Relaxed point defects in HoWO4Br (P-1)

Each is one defect in a periodic cell, named by the atoms that it adds and removes. Nearby atoms may have rearranged, and its site needn't be the most stable one. Unless it was free, the lattice is the bulk crystal's, which may come from another functional.

W in place of one O atom (Br8Ho8O31W9, charge +2), loosely relaxed in r2SCAN:
56
Lattice="-6.347 -7.1408 -0.0525 -7.5229 7.2316 0.0925 3.3944 2.7327 -9.912" pbc="T T T"
Br -8.529 4.582 -9.701
O -4.361 -2.505 -9.645
Br -1.49 4.496 -9.536
O -4.955 4.613 -9.407
W -2.652 1.058 -8.567
W -9.266 1.205 -8.636
O -10.523 2.44 -8.072
O -3.738 2.456 -8.009
Ho -3.197 -2.613 -7.853
O -7.698 1.574 -7.929
O -3.432 6.793 -7.922
O -0.966 1.141 -7.555
Ho -3.742 4.63 -7.503
Ho 1.373 1.357 -7.308
Ho -5.641 1.403 -7.215
O -5.205 -3.557 -6.978
O -5.957 -0.805 -6.998
O -1.189 -1.917 -6.862
O -6.094 3.627 -6.905
O -6.039 6.394 -6.852
W -2.135 -0.015 -6.495
O -1.72 4.392 -6.438
W -6.371 -2.345 -6.24
W -6.973 5.024 -6.227
O -3.391 -1.538 -5.622
O -4.204 5.012 -5.331
Br -10.513 1.545 -5.168
Br -3.453 1.656 -5.18
Br -0.116 0.922 -4.788
Br -6.851 1.252 -4.604
O -6.013 -2.24 -4.489
O -6.995 4.887 -4.467
W -3.607 -1.905 -3.784
W -4.07 5.164 -3.569
O -4.024 -3.53 -3.226
O -1.965 -1.652 -3.233
O -8.729 -1.64 -3.221
O -4.567 3.609 -2.866
O -5.254 6.392 -2.908
O -4.638 -0.75 -2.833
Ho -11.813 1.484 -2.599
Ho -4.99 1.48 -2.396
O -6.914 -4.067 -2.252
Ho -7.374 5.372 -2.273
Ho -6.703 -1.837 -2.237
O -2.816 1.273 -2.101
O -9.731 1.38 -1.983
O -7.406 3.151 -1.888
O 0 0.347 -1.843
O -6.934 0.369 -1.617
W -1.225 1.622 -1.426
W -8.153 1.671 -1.229
O -6.156 5.439 -0.42
O -5.704 -2.33 -0.304
Br -8.801 -1.998 -0.082
Br -2.02 -1.937 -0.137

W in place of one O atom (Br8Ho8O31W9, charge +4, atomic moments summing to 1.9 μB), loosely relaxed in r2SCAN:
56
Lattice="-6.347 -7.1408 -0.0525 -7.5229 7.2316 0.0925 3.3944 2.7327 -9.912" pbc="T T T"
Br -1.473 4.443 -9.808
Br -5.026 0.618 -9.731
O -4.279 -2.722 -9.521
O -4.751 4.49 -9.405
W -9.217 1.119 -8.666
W -2.477 1.03 -8.612
O -0.724 1.572 -8.45
O -7.613 1.601 -8.076
O -10.558 2.245 -8.132
O -3.286 6.655 -7.992
O -2.689 -0.482 -7.775
O -3.429 2.254 -7.692
Ho -3.043 -2.754 -7.62
Ho -3.542 4.559 -7.437
O -5.215 -3.557 -7.151
Ho 1.314 1.365 -7.193
Ho -5.675 1.411 -7.103
O -5.824 -0.81 -6.915
O -5.672 3.65 -6.907
O -6.597 6.428 -6.885
O -8.532 4.32 -6.658
O -1.473 4.517 -6.389
W -6.904 4.813 -6.216
W -6.116 -2.338 -6.104
O -3.762 -2.207 -5.573
O -4.165 5.289 -5.459
Br -10.547 1.515 -5.185
Br -0.162 1.855 -4.856
Br -3.738 0.739 -4.759
Br -7.231 1.546 -4.815
O -6.799 4.887 -4.435
O -5.92 -1.902 -4.275
W -3.664 -1.893 -3.783
W -4.174 5.347 -3.685
O -1.966 -1.671 -3.399
O -8.889 -1.417 -3.199
O -4.088 -3.39 -2.96
O -4.554 3.736 -3.015
O -5.346 6.509 -2.931
Ho -5.389 1.793 -2.791
Ho -11.872 1.595 -2.696
Ho -6.936 -1.848 -2.356
Ho -7.391 5.41 -2.38
O -7.413 -4.006 -2.129
O 0.006 0.408 -1.971
O -7.281 3.111 -1.964
O -7.054 0.397 -1.862
O -9.8 1.513 -1.904
O -2.812 0.718 -1.737
W -1.232 1.554 -1.3
W -8.172 1.698 -1.255
O -5.583 -1.613 -0.571
W -3.832 -0.552 -0.631
O -6.24 5.416 -0.461
Br -9.546 4.915 -0.244
Br -4.654 -4.979 -0.058

W in place of one O atom (Br8Ho8O31W9, charge +6), loosely relaxed in r2SCAN:
56
Lattice="-6.347 -7.1408 -0.0525 -7.5229 7.2316 0.0925 3.3944 2.7327 -9.912" pbc="T T T"
O -4.364 -3.007 -9.759
Br -1.255 -1.927 -9.645
Br -1.356 4.529 -9.485
O -4.848 4.61 -9.333
Br -4.821 -0.308 -9.042
W -2.65 0.805 -8.662
W -9.229 1.107 -8.635
O -10.572 2.279 -8.172
O -3.498 2.248 -8.115
O -7.674 1.692 -8.028
Ho -3.279 -2.802 -7.898
O -3.272 6.685 -7.875
Ho 1.222 1.363 -7.614
Ho -3.544 4.532 -7.573
O -1.16 0.659 -7.521
O -5.343 -3.548 -7.18
O -6.128 6.486 -6.975
Ho -5.904 1.327 -6.917
O -5.9 3.583 -6.912
O -6.468 -0.845 -6.727
O -8.472 5.315 -6.398
W -6.472 -2.503 -6.183
O -1.791 4.085 -6.191
W -6.496 5.025 -6.058
O -3.561 -1.658 -5.892
W -1.844 -0.422 -5.942
O -4.479 5.152 -5.467
Br -10.781 1.697 -5.258
Br -3.578 1.422 -5.222
Br -0.244 1.246 -4.985
O -5.832 -2.419 -4.465
Br -7.061 1.412 -4.464
O -6.82 4.986 -4.308
W -3.728 -1.808 -3.96
O -2.013 -1.137 -3.95
W -4.143 5.251 -3.635
O -8.791 -1.573 -3.353
O -3.705 -3.336 -3.125
O -4.705 -0.677 -2.962
O -4.558 3.704 -2.908
O -5.167 6.486 -2.829
Ho -11.716 1.611 -2.585
Ho -6.761 -1.699 -2.451
Ho -4.99 1.578 -2.36
O -2.808 1.305 -2.251
Ho -7.38 5.441 -2.201
O 0.113 0.494 -2.07
O -7.042 -3.867 -2.016
O -9.765 1.453 -1.82
O -7.345 3.205 -1.829
O -6.983 0.407 -1.599
W -1.228 1.623 -1.533
W -8.136 1.748 -1.172
Br -2.128 -1.908 -0.476
O -5.639 -1.739 -0.433
O -6.14 5.395 -0.42

W in place of one O atom (Br8Ho8O31W9, charge -2), loosely relaxed in r2SCAN:
56
Lattice="-6.347 -7.1408 -0.0525 -7.5229 7.2316 0.0925 3.3944 2.7327 -9.912" pbc="T T T"
Br -1.556 4.64 -9.665
O -4.337 -2.912 -9.566
Br -8.502 4.449 -9.579
O -4.78 4.502 -9.391
W -2.269 1.174 -8.713
W -9.299 1.18 -8.635
O -2.714 -0.456 -8.15
O -7.644 1.548 -8.103
O -3.503 2.386 -8.082
O -10.551 2.361 -8.017
O -0.766 1.606 -7.91
O -3.454 6.775 -7.863
Ho -3.142 -2.574 -7.541
Ho -3.502 4.581 -7.445
Ho -5.574 1.546 -7.29
Ho 1.314 1.445 -7.157
O -5.184 -3.5 -6.994
O -5.816 -0.611 -7.005
O -5.753 3.753 -6.898
O -6.556 6.481 -6.816
O -8.621 4.535 -6.484
O -1.429 4.601 -6.54
W -6.1 -2.13 -6.129
W -6.934 4.908 -6.103
O -3.902 -1.877 -5.476
O -4.089 5.257 -5.385
Br -3.703 1.63 -5.201
Br -10.586 1.706 -5.084
Br -7.147 1.589 -4.876
Br -0.131 1.42 -4.77
O -6.309 -1.904 -4.375
O -6.806 5.083 -4.335
W -3.438 -2.215 -3.573
W -4.042 5.298 -3.582
O -9.293 4.316 -3.448
O -8.714 -1.633 -3.139
O -4.587 3.762 -2.883
O -4.649 -3.46 -2.784
O -5.052 6.588 -2.85
Ho -5.246 1.669 -2.722
Ho -11.961 1.583 -2.528
Ho -6.631 -2.155 -2.27
Ho -7.806 5.373 -2.293
O -7.371 -4.243 -2.153
O -3.192 1.278 -2.169
O 0.07 0.328 -1.917
O -9.748 1.566 -1.921
O -7.228 3.058 -1.925
O -7.047 0.282 -1.821
W -3.469 -0.709 -1.731
W -1.442 1.252 -1.361
W -8.109 1.639 -1.25
O -5.12 -1.533 -0.567
O -6.423 5.383 -0.418
Br -2.134 -2.383 -0.06
Br -8.551 -2.108 -0.043

W in place of one O atom (Br8Ho8O31W9, charge -4), loosely relaxed in r2SCAN:
56
Lattice="-6.347 -7.1408 -0.0525 -7.5229 7.2316 0.0925 3.3944 2.7327 -9.912" pbc="T T T"
Br -1.541 4.778 -9.687
O -4.338 -2.945 -9.557
Br -8.483 4.371 -9.6
O -4.779 4.549 -9.401
W -2.487 1.023 -8.776
W -9.304 1.16 -8.635
O -2.687 -0.624 -8.075
O -7.649 1.555 -8.098
O -3.492 2.455 -8.08
O -0.854 1.514 -8.024
O -10.597 2.309 -8.048
O -3.417 6.755 -7.844
Ho -3.138 -2.652 -7.489
Ho -3.483 4.555 -7.446
Ho 1.081 1.464 -7.283
Ho -5.533 1.573 -7.316
O -5.211 -3.493 -6.987
O -5.778 -0.553 -6.986
O -5.757 3.762 -6.883
O -6.543 6.497 -6.801
O -8.598 4.51 -6.467
O -1.433 4.663 -6.547
W -6.089 -2.089 -6.118
W -6.919 4.922 -6.071
O -3.875 -1.877 -5.462
O -4.078 5.247 -5.363
Br -3.696 1.663 -5.181
Br -10.659 1.714 -5.126
Br -7.154 1.58 -4.864
Br -0.191 1.41 -4.762
O -6.29 -1.906 -4.352
O -6.789 5.109 -4.291
W -3.429 -2.216 -3.575
W -4.01 5.313 -3.564
O -9.284 4.307 -3.439
O -8.682 -1.617 -3.124
O -11.351 -0.526 -2.884
O -4.64 -3.469 -2.779
O -4.546 3.783 -2.845
Ho -5.255 1.692 -2.698
Ho -11.972 1.592 -2.552
Ho -7.815 5.368 -2.271
Ho -6.54 -2.121 -2.219
O -3.175 1.309 -2.173
O -7.332 -4.236 -2.111
O -7.184 3.061 -1.97
O 0.081 0.317 -1.922
O -9.75 1.606 -1.95
O -7.044 0.298 -1.786
W -3.512 -0.681 -1.746
W -1.435 1.245 -1.355
W -8.112 1.675 -1.259
O -5.088 -1.505 -0.635
O -6.412 5.358 -0.428
Br -8.507 -2.106 -0.024
Br -9.642 4.774 -0.015

W in place of one O atom (Br8Ho8O31W9, charge +3, atomic moments summing to 0.8 μB), loosely relaxed in r2SCAN:
56
Lattice="-6.347 -7.1408 -0.0525 -7.5229 7.2316 0.0925 3.3944 2.7327 -9.912" pbc="T T T"
Br -5.173 0.498 -9.796
Br -8.541 4.621 -9.694
O -4.318 -2.584 -9.623
Br -1.378 3.663 -9.422
O -4.903 4.618 -9.403
W -9.242 1.164 -8.683
W -2.655 1.237 -8.689
O -10.552 2.342 -8.126
O -7.699 1.65 -7.987
O -3.859 2.474 -8.011
O -3.255 6.692 -8.005
Ho -3.134 -2.717 -7.826
O -1.033 1.081 -7.62
Ho 1.311 1.362 -7.379
Ho -3.781 4.635 -7.429
Ho -5.723 1.441 -7.145
O -5.21 -3.54 -7.008
O -6.044 -0.781 -7.003
O -6.099 3.668 -6.858
O -5.986 6.419 -6.858
O -1.181 -1.892 -6.841
W -2.201 -0.008 -6.496
O -1.73 4.367 -6.423
W -6.383 -2.343 -6.259
W -6.966 5.083 -6.205
O -3.412 -1.49 -5.666
O -4.169 5.051 -5.275
Br -10.6 1.675 -5.206
Br -3.491 1.687 -5.181
Br -0.194 0.867 -4.866
Br -6.909 1.237 -4.568
O -5.986 -2.223 -4.514
O -6.974 4.924 -4.448
W -3.626 -1.862 -3.801
W -4.089 5.198 -3.513
O -1.978 -1.604 -3.276
O -4.047 -3.456 -3.18
O -8.761 -1.619 -3.101
O -4.64 -0.682 -2.872
O -5.258 6.456 -2.902
O -4.609 3.648 -2.808
Ho -11.828 1.543 -2.587
Ho -5.036 1.512 -2.385
Ho -6.685 -1.818 -2.326
Ho -7.387 5.373 -2.275
O -6.865 -4.047 -2.211
O -2.846 1.375 -2.076
O -9.745 1.485 -1.987
O -0.033 0.354 -1.885
O -7.251 3.12 -1.858
O -6.99 0.358 -1.599
W -1.226 1.641 -1.42
W -8.153 1.706 -1.23
O -6.11 5.446 -0.465
O -5.631 -2.154 -0.383
Br -1.969 -2.091 -0.187

W in place of one O atom (Br8Ho8O31W9, charge +1, atomic moments summing to 0.9 μB), loosely relaxed in r2SCAN:
56
Lattice="-6.347 -7.1408 -0.0525 -7.5229 7.2316 0.0925 3.3944 2.7327 -9.912" pbc="T T T"
Br -8.537 4.605 -9.717
O -4.363 -2.521 -9.619
Br -1.524 4.558 -9.591
O -4.961 4.621 -9.419
W -9.25 1.195 -8.619
W -2.503 1.106 -8.514
O -10.508 2.429 -8.071
O -3.716 2.459 -8.027
O -7.685 1.582 -7.915
O -3.406 6.775 -7.913
Ho -3.188 -2.603 -7.813
O -0.85 1.17 -7.577
Ho -3.732 4.6 -7.511
Ho -5.579 1.391 -7.262
Ho 1.357 1.35 -7.295
O -5.202 -3.56 -6.975
O -5.946 -0.808 -6.983
O -6.026 3.613 -6.908
O -6.046 6.386 -6.859
O -1.143 -2.018 -6.835
W -2.146 -0.087 -6.502
O -1.701 4.401 -6.462
W -6.356 -2.347 -6.223
W -6.929 4.992 -6.213
O -3.467 -1.621 -5.603
O -4.198 5.041 -5.343
Br -10.49 1.537 -5.163
Br -3.466 1.625 -5.171
Br -0.088 0.978 -4.752
Br -6.878 1.307 -4.647
O -6.047 -2.246 -4.463
O -6.956 4.887 -4.442
W -3.63 -1.915 -3.769
W -4.078 5.178 -3.579
O -4.045 -3.536 -3.194
O -1.973 -1.656 -3.248
O -8.738 -1.63 -3.241
O -4.575 3.618 -2.886
O -5.255 6.401 -2.89
O -4.663 -0.756 -2.817
Ho -11.835 1.483 -2.617
Ho -4.998 1.478 -2.47
Ho -7.384 5.383 -2.273
O -6.947 -4.07 -2.233
Ho -6.731 -1.842 -2.184
O -2.834 1.266 -2.079
O -9.74 1.388 -1.996
O -7.428 3.167 -1.9
O -0.018 0.345 -1.829
O -6.946 0.387 -1.656
W -1.243 1.617 -1.404
W -8.163 1.68 -1.243
O -6.16 5.439 -0.409
O -5.763 -2.301 -0.294
Br -8.943 -1.952 -0.159
Br -2.006 -1.939 -0.153

W in place of one O atom (Br8Ho8O31W9, charge +5, atomic moments summing to 1 μB), loosely relaxed in r2SCAN:
56
Lattice="-6.347 -7.1408 -0.0525 -7.5229 7.2316 0.0925 3.3944 2.7327 -9.912" pbc="T T T"
Br -1.438 4.394 -9.811
Br -4.937 0.607 -9.715
O -4.298 -2.685 -9.501
O -4.717 4.467 -9.405
W -9.214 1.1 -8.679
W -2.512 0.987 -8.578
O -0.755 1.528 -8.472
O -7.6 1.584 -8.112
O -10.559 2.226 -8.145
O -3.271 6.632 -8.012
O -2.707 -0.48 -7.672
Ho -3.033 -2.781 -7.614
O -3.401 2.22 -7.64
Ho -3.53 4.552 -7.42
Ho 1.31 1.361 -7.158
O -5.215 -3.561 -7.149
Ho -5.7 1.402 -7.083
O -5.805 -0.822 -6.91
O -5.654 3.641 -6.913
O -6.591 6.423 -6.923
O -8.512 4.303 -6.701
O -1.47 4.52 -6.373
W -6.893 4.81 -6.244
W -6.112 -2.346 -6.098
O -3.726 -2.234 -5.567
O -4.167 5.316 -5.47
Br -10.543 1.538 -5.186
Br -7.262 1.543 -4.829
Br -0.169 1.873 -4.835
Br -3.742 0.718 -4.704
O -6.791 4.886 -4.463
O -5.886 -1.889 -4.27
W -3.636 -1.888 -3.798
W -4.179 5.374 -3.698
O -1.938 -1.672 -3.42
O -8.894 -1.4 -3.202
O -4.06 -3.376 -2.96
O -4.579 3.77 -3.022
O -5.358 6.533 -2.951
Ho -5.44 1.842 -2.823
Ho -11.868 1.614 -2.706
Ho -6.954 -1.859 -2.391
Ho -7.366 5.409 -2.412
O -7.472 -4.019 -2.121
O -7.305 3.105 -1.96
O -7.05 0.393 -1.88
O 0.008 0.413 -1.935
O -9.826 1.497 -1.855
O -2.815 0.641 -1.675
W -1.227 1.55 -1.271
W -8.179 1.677 -1.251
O -5.535 -1.528 -0.601
W -3.847 -0.596 -0.634
O -6.259 5.404 -0.473
Br -2.039 -2.257 -0.37
Br -4.764 -4.795 -0.106

W in place of one O atom (Br8Ho8O31W9, charge -1, atomic moments summing to 0.8 μB), loosely relaxed in r2SCAN:
56
Lattice="-6.347 -7.1408 -0.0525 -7.5229 7.2316 0.0925 3.3944 2.7327 -9.912" pbc="T T T"
Br -1.551 4.6 -9.665
O -4.347 -2.934 -9.582
Br -8.517 4.477 -9.577
O -4.766 4.477 -9.404
W -2.271 1.164 -8.695
W -9.294 1.183 -8.641
O -2.724 -0.444 -8.11
O -7.644 1.555 -8.102
O -3.484 2.374 -8.068
O -10.553 2.357 -8.021
O -0.761 1.558 -7.905
O -3.447 6.775 -7.877
Ho -3.131 -2.591 -7.52
Ho -3.495 4.592 -7.451
Ho -5.583 1.544 -7.285
Ho 1.334 1.445 -7.128
O -5.179 -3.496 -6.985
O -5.811 -0.616 -7.001
O -5.738 3.757 -6.91
O -6.547 6.48 -6.834
O -8.612 4.526 -6.485
O -1.426 4.597 -6.526
W -6.102 -2.127 -6.121
W -6.924 4.907 -6.121
O -3.895 -1.881 -5.451
O -4.081 5.278 -5.395
Br -3.717 1.628 -5.182
Br -10.572 1.747 -5.075
Br -7.159 1.616 -4.887
Br -0.127 1.404 -4.76
O -6.298 -1.873 -4.366
O -6.787 5.074 -4.351
W -3.448 -2.214 -3.561
W -4.044 5.318 -3.597
O -9.3 4.346 -3.387
O -8.72 -1.625 -3.143
O -4.608 3.788 -2.886
O -5.06 6.604 -2.874
O -4.67 -3.463 -2.797
Ho -5.264 1.741 -2.761
Ho -11.953 1.587 -2.519
Ho -6.666 -2.198 -2.284
Ho -7.727 5.363 -2.309
O -7.411 -4.263 -2.163
O -3.223 1.24 -2.148
O -7.022 0.299 -1.863
O 0.058 0.32 -1.905
O -9.74 1.556 -1.919
O -7.216 3.056 -1.927
W -3.511 -0.712 -1.689
W -1.451 1.244 -1.37
W -8.098 1.631 -1.262
O -5.183 -1.562 -0.567
O -6.398 5.386 -0.425
Br -2.122 -2.367 -0.109
Br -8.537 -2.098 -0.041

W in place of one O atom (Br8Ho8O31W9, charge -3, atomic moments summing to 0.9 μB), loosely relaxed in r2SCAN:
56
Lattice="-6.347 -7.1408 -0.0525 -7.5229 7.2316 0.0925 3.3944 2.7327 -9.912" pbc="T T T"
Br -1.547 4.748 -9.672
O -4.339 -2.936 -9.563
Br -8.5 4.436 -9.583
O -4.791 4.538 -9.396
W -2.394 1.056 -8.766
W -9.297 1.161 -8.635
O -7.642 1.56 -8.104
O -3.54 2.412 -8.083
O -2.736 -0.541 -8.009
O -0.792 1.507 -7.998
O -10.574 2.324 -8.049
O -3.425 6.756 -7.857
Ho -3.133 -2.62 -7.507
Ho -3.479 4.536 -7.452
Ho -5.549 1.564 -7.292
Ho 1.168 1.456 -7.247
O -5.211 -3.487 -7.006
O -5.83 -0.582 -6.99
O -5.751 3.759 -6.881
O -6.549 6.477 -6.81
O -8.603 4.511 -6.461
O -1.426 4.618 -6.529
W -6.095 -2.111 -6.124
W -6.923 4.913 -6.082
O -3.913 -1.881 -5.481
O -4.061 5.245 -5.376
Br -3.722 1.657 -5.174
Br -10.636 1.749 -5.122
Br -7.157 1.59 -4.861
Br -0.162 1.393 -4.768
O -6.295 -1.914 -4.367
O -6.792 5.096 -4.312
W -3.435 -2.205 -3.584
W -4.008 5.309 -3.575
O -9.291 4.319 -3.453
O -8.682 -1.629 -3.122
O -11.35 -0.522 -2.911
O -4.564 3.787 -2.855
O -4.637 -3.459 -2.784
Ho -5.252 1.697 -2.697
Ho -11.972 1.595 -2.547
Ho -7.827 5.377 -2.278
Ho -6.566 -2.14 -2.244
O -3.179 1.307 -2.162
O -7.323 -4.248 -2.144
O 0.084 0.317 -1.914
O -9.752 1.596 -1.935
O -7.209 3.069 -1.945
O -7.059 0.299 -1.793
W -3.495 -0.682 -1.747
W -1.43 1.252 -1.36
W -8.116 1.669 -1.253
O -5.103 -1.485 -0.631
O -6.414 5.364 -0.421
Br -8.478 -2.16 -0.016
Br -9.649 4.799 -0.016

W in place of one Br atom (Br7Ho8O32W9, charge -1), loosely relaxed in r2SCAN:
56
Lattice="-6.347 -7.1408 -0.0525 -7.5229 7.2316 0.0925 3.3944 2.7327 -9.912" pbc="T T T"
Br -1.592 4.648 -9.67
Br -8.452 4.913 -9.584
O -4.848 4.528 -9.454
O -4.14 -2.491 -9.376
W -9.332 1.169 -8.567
W -2.286 1.115 -8.471
O -0.612 1.571 -8.125
O -10.526 2.44 -8.036
O -3.592 2.3 -7.928
O -3.607 6.763 -7.882
O -7.79 1.527 -7.784
Ho -5.633 1.285 -7.557
O -2.734 -0.355 -7.521
Ho -3.66 4.55 -7.544
Ho -3.141 -2.604 -7.418
Ho 1.365 1.28 -7.357
O -6.118 -0.882 -7.238
O -5.852 3.533 -6.975
O -5.226 -3.715 -6.895
O -6.579 6.371 -6.785
O -1.652 4.257 -6.643
O -8.637 4.37 -6.426
W -6.339 -2.37 -6.276
W -6.927 4.748 -6.144
O -4.168 -1.727 -5.664
O -4.247 5.138 -5.492
W -3.445 0.27 -5.257
Br -10.695 1.433 -5.118
Br -1.108 1.137 -4.984
Br -6.091 1.041 -4.862
O -6.509 -2.135 -4.53
O -6.755 4.717 -4.376
W -3.483 -1.502 -3.75
W -4.113 5.214 -3.691
O -8.807 -1.465 -3.353
O -4.262 -3.325 -3.291
O -1.742 -1.672 -3.264
O -4.396 3.586 -3.033
O -5.249 6.407 -2.924
Ho -4.647 1.318 -2.538
Ho -11.783 1.981 -2.548
Ho -6.711 -1.739 -2.361
O -4.709 -0.841 -2.427
Ho -7.306 5.511 -2.3
O -6.81 -3.934 -2.016
O -9.685 1.662 -2.039
O -6.988 0.507 -1.916
O -7.339 3.317 -1.891
O 0.178 0.51 -1.821
O -2.602 1.331 -1.814
W -8.074 1.814 -1.309
W -7.366 -5.419 -1.229
Br -9.031 -1.904 -0.349
O -5.853 -1.924 -0.269
O -6.117 5.503 -0.34
Br -1.826 -2.004 -0.188

W in place of one Br atom (Br7Ho8O32W9, charge -3), loosely relaxed in r2SCAN:
56
Lattice="-6.347 -7.1408 -0.0525 -7.5229 7.2316 0.0925 3.3944 2.7327 -9.912" pbc="T T T"
Br -1.389 4.753 -9.723
O -4.285 -2.556 -9.456
O -4.709 4.675 -9.427
W -2.138 0.581 -8.634
W -9.245 0.995 -8.473
O -3.486 2.215 -8.245
O -10.485 2.255 -7.998
O -7.617 1.385 -7.915
Ho -2.857 -2.408 -7.818
O -3.517 -0.346 -7.696
O -0.734 1.396 -7.747
O -3.4 6.576 -7.749
Ho -3.531 4.216 -7.58
Ho -5.25 1.209 -7.426
Ho 1.296 1.299 -7.144
O -5.684 3.484 -7.074
O -5.147 -3.615 -7.006
O -6.028 -0.88 -6.893
O -6.427 6.305 -6.773
O -8.378 4.364 -6.661
O -1.608 4.247 -6.446
W -6.276 -2.466 -6.184
W -6.72 4.679 -6.136
O -3.496 -2.165 -5.48
O -4.379 5.017 -5.487
Br -3.394 1.637 -5.193
Br -10.468 1.317 -4.996
Br -6.761 1.51 -4.772
Br -0.02 1.47 -4.599
O -6.076 -2.353 -4.394
O -6.775 4.83 -4.328
W -3.561 -2.009 -3.708
W -4.205 5.282 -3.718
O -8.866 -1.401 -3.549
O -1.904 -1.647 -3.217
O -4.63 -0.698 -3.009
O -4.436 3.723 -2.909
O -4.024 -3.505 -2.817
O -5.32 6.429 -2.81
Ho -4.587 1.489 -2.61
Ho -6.895 -1.603 -2.421
Ho -12.005 1.506 -2.41
Ho -7.367 5.503 -2.253
O -2.53 1.201 -2.132
O -7.66 -3.543 -1.863
O -6.881 0.594 -1.879
O -7.638 3.293 -1.947
O 0.008 0.357 -1.714
O -9.876 1.548 -1.729
W -7.405 -5.234 -1.298
W -8.162 1.746 -1.261
O -5.684 -1.937 -0.658
Br -9.122 -1.236 -0.39
W -4.531 -3.568 -0.25
O -6.316 5.289 -0.285
Br -2.182 -2.444 -0.024

W in place of one Br atom (Br7Ho8O32W9, charge -2, atomic moments summing to 0.8 μB), loosely relaxed in r2SCAN:
56
Lattice="-6.347 -7.1408 -0.0525 -7.5229 7.2316 0.0925 3.3944 2.7327 -9.912" pbc="T T T"
Br -1.396 4.756 -9.712
O -4.239 -2.606 -9.454
O -4.727 4.675 -9.428
W -2.15 0.576 -8.602
W -9.24 0.994 -8.486
O -3.489 2.198 -8.241
O -10.467 2.266 -8.001
O -7.609 1.379 -7.935
O -3.409 6.581 -7.759
Ho -2.922 -2.445 -7.695
O -3.525 -0.366 -7.681
O -0.749 1.375 -7.715
Ho -3.528 4.214 -7.586
Ho -5.265 1.205 -7.408
Ho 1.301 1.295 -7.155
O -5.688 3.486 -7.08
O -5.129 -3.607 -6.994
O -6.042 -0.888 -6.879
O -6.429 6.297 -6.789
O -8.395 4.366 -6.685
O -1.613 4.228 -6.437
W -6.287 -2.473 -6.17
W -6.734 4.675 -6.149
O -3.502 -2.146 -5.457
O -4.377 5.016 -5.493
Br -3.404 1.611 -5.166
Br -10.446 1.359 -5.017
Br -6.778 1.519 -4.766
Br -0.035 1.467 -4.63
O -6.079 -2.347 -4.384
O -6.79 4.824 -4.343
W -3.57 -1.986 -3.686
W -4.185 5.268 -3.729
O -8.846 -1.417 -3.56
O -1.914 -1.629 -3.199
O -4.64 -0.681 -3
O -4.438 3.72 -2.907
O -4.03 -3.49 -2.809
O -5.311 6.425 -2.846
Ho -4.65 1.509 -2.605
Ho -11.967 1.488 -2.54
Ho -6.891 -1.591 -2.409
Ho -7.359 5.48 -2.268
O -2.561 1.213 -2.069
O -7.518 -3.598 -1.899
O -6.894 0.607 -1.875
O -7.667 3.287 -1.942
O 0.042 0.38 -1.757
O -9.919 1.554 -1.706
W -7.407 -5.288 -1.289
W -8.19 1.741 -1.256
O -5.617 -1.885 -0.638
Br -9.096 -1.276 -0.411
W -4.507 -3.508 -0.268
O -6.317 5.305 -0.301
Br -2.17 -2.349 -0.048

W in place of one Ho atom (Br8Ho7O32W9, charge +3), loosely relaxed in r2SCAN:
56
Lattice="-6.347 -7.1408 -0.0525 -7.5229 7.2316 0.0925 3.3944 2.7327 -9.912" pbc="T T T"
Br -5.277 0.601 -9.867
Br -1.607 4.8 -9.653
Br -8.64 4.569 -9.631
O -4.934 4.509 -9.409
O -4.118 -2.569 -9.282
W -9.348 1.255 -8.642
W -2.435 0.929 -8.495
O -3.729 6.898 -7.984
O -2.851 -0.821 -7.91
O -7.756 1.417 -7.926
O -3.53 2.246 -7.859
O -10.421 2.662 -7.894
O -0.852 1.26 -7.834
W -3.128 -2.677 -7.631
Ho -3.645 4.589 -7.581
O -5.063 -3.523 -7.218
Ho 1.329 1.304 -7.22
Ho -5.679 1.358 -7.153
O -5.985 -0.862 -6.972
O -5.888 3.614 -6.942
O -6.649 6.351 -6.878
O -8.846 4.394 -6.757
O -1.618 4.358 -6.504
W -7.116 4.765 -6.278
W -6.276 -2.43 -6.25
O -3.54 -2.266 -5.844
O -4.143 5.085 -5.453
Br -10.485 1.255 -5.192
Br -3.522 0.707 -5.118
Br -0.062 1.873 -4.854
Br -6.888 1.476 -4.639
O -5.978 -2.125 -4.49
O -7.051 4.843 -4.524
W -3.664 -1.875 -3.903
W -4.102 5.18 -3.68
O -2.002 -1.612 -3.432
O -3.961 -3.483 -3.25
O -8.788 -1.613 -3.217
O -4.563 3.584 -3.053
O -5.338 6.354 -2.989
Ho -11.824 1.508 -2.775
O -4.622 -0.823 -2.741
Ho -4.859 1.438 -2.513
Ho -7.427 5.443 -2.352
Ho -6.762 -1.715 -2.298
O 0.01 0.475 -2.036
O -6.811 -3.963 -1.879
O -9.806 1.366 -1.922
O -2.684 1.484 -1.856
O -6.943 0.489 -1.769
O -7.662 3.311 -1.84
W -8.198 1.72 -1.258
W -1.081 1.661 -1.183
O -6.207 5.532 -0.415
O -5.591 -1.729 -0.309
Br -1.889 -1.361 -0.165
